Relaxed structures from a DFT study of gaseous AgCl(NH3); name: amminechlorosilver

They can include metastable forms and fragments. An ion may have rearranged or come apart. Learned potentials proposed many of the starting structures.

The neutral form of AgCl(NH3) (1 Ag, 1 Cl, 3 H and 1 N atoms, singlet), relaxed in ωB97X-D3(BJ):
6
pbc="F F F"
Ag -0.469 -0.553 1.021
Cl -1.328 -1.548 2.881
N 0.346 0.404 -0.751
H -0.271 0.287 -1.548
H 1.248 0.011 -1
H 0.474 1.399 -0.604

The cation of AgCl(NH3) (1 Ag, 1 Cl, 3 H and 1 N atoms, charge +1, doublet), relaxed in ωB97X-D3(BJ):
6
pbc="F F F"
Ag -0.604 -0.577 0.917
Cl -1.762 -1.663 2.648
N 0.453 0.428 -0.68
H -0.04 0.35 -1.566
H 1.381 0.04 -0.824
H 0.572 1.421 -0.495

The anion of AgCl(NH3) (1 Ag, 1 Cl, 3 H and 1 N atoms, charge -1, doublet), relaxed in ωB97X-D3(BJ):
6
pbc="F F F"
Ag -0.975 -1.719 1.129
Cl -1.113 -1.678 -1.346
N 0.671 1.083 -0.082
H 0.243 0.423 -0.732
H -0.091 1.381 0.52
H 1.265 0.51 0.511
